Relaxed structures: In0.1875Al0.125Ga0.6875As/In0.6875Ga0.3125As0.3125P0.6875 on GaAs(001)

Each layer is strained to the substrate's lattice, and an alloy is one quasirandom cell.

A superlattice of the two layers (Al2As30Ga26In20P18), relaxed in r2SCAN:
96
Lattice="7.9917 0 0 0 7.9917 0 0 0 35.339" pbc="T T T"
In 3.98 0.045 0.719
In 0.011 0.05 0.745
Ga 0 3.94 0.656
Ga 3.99 3.943 0.715
As 1.968 3.951 2.139
As 6.017 3.952 2.132
As 5.985 0.015 2.35
As 2.002 0.015 2.376
Ga 1.973 5.921 3.636
Ga 6.01 5.927 3.625
Ga 1.974 2.048 3.691
Ga 6.012 2.044 3.681
As 3.995 5.879 5.014
As 7.987 2.001 5.144
As 3.995 2.097 5.053
As 7.985 5.975 5.106
Ga 3.996 3.999 6.545
Ga 7.99 3.998 6.549
In 3.994 7.975 6.558
Al 7.99 7.976 6.57
As 2 3.988 7.964
As 5.991 3.996 7.964
As 1.9 7.985 8.105
As 6.086 7.987 8.104
Al 1.985 2.042 9.455
Ga 6.007 2.051 9.455
Ga 1.986 5.934 9.45
Ga 6.007 5.938 9.45
As 3.999 5.91 10.85
As 0.003 2.123 10.885
As 3.996 2.085 10.859
As 7.991 5.874 10.876
Ga -0.001 4.006 12.439
Ga 4 4.006 12.377
In 4.009 7.987 12.41
In 7.986 7.988 12.365
As 2.025 4.017 13.855
As 5.971 4.016 13.862
As 1.977 7.982 14.002
As 6.023 7.982 14.031
Ga 2.004 2.03 15.311
Ga 5.997 2.041 15.335
Ga 2.004 5.976 15.376
Ga 5.997 5.961 15.396
As 3.99 1.934 16.719
As 0.016 2.1 16.725
As 0.016 5.895 16.819
As 3.991 6.091 16.812
In 0.008 0.045 18.315
Ga 3.992 0.066 18.301
Ga 0.055 3.949 18.294
In 3.956 3.97 18.288
P 5.884 0.114 19.735
As 6.091 3.904 19.738
P 2.113 0.106 19.755
P 1.91 3.897 19.751
Ga 2.013 2.012 21.185
Ga 5.978 1.971 21.209
In 2.024 5.987 21.178
In 5.969 6.04 21.194
P 0.001 1.968 22.504
P 3.998 2.087 22.58
P 3.998 5.904 22.746
P 0.003 6.025 22.655
In 0.006 0.034 24.143
In 3.994 0.036 24.127
Ga 4.04 3.962 24.073
In 7.953 3.967 24.091
As 2.114 4.002 25.571
P 5.877 4 25.564
P 1.998 7.988 25.66
P 5.997 7.989 25.662
In 5.967 2.022 27.136
In 2.019 1.975 27.175
In 2.055 6.025 27.235
In 5.932 5.978 27.197
As 4.004 1.88 28.804
As 7.983 2.085 28.755
As 7.985 5.897 28.817
P 4.002 6.133 28.858
In 3.956 4.019 30.232
Ga 4.002 0.004 30.348
In 7.976 0.029 30.332
Ga 0.047 3.953 30.282
P 1.916 3.906 31.711
As 6.077 3.913 31.711
P 2.089 0.084 31.772
P 5.893 0.086 31.795
Ga 2.002 2.028 33.155
Ga 5.98 1.998 33.204
In 1.992 5.961 33.185
In 5.989 5.997 33.235
P 0.006 2.054 34.515
P 3.981 2.098 34.537
P 0.01 5.921 34.729
P 3.977 5.886 34.734
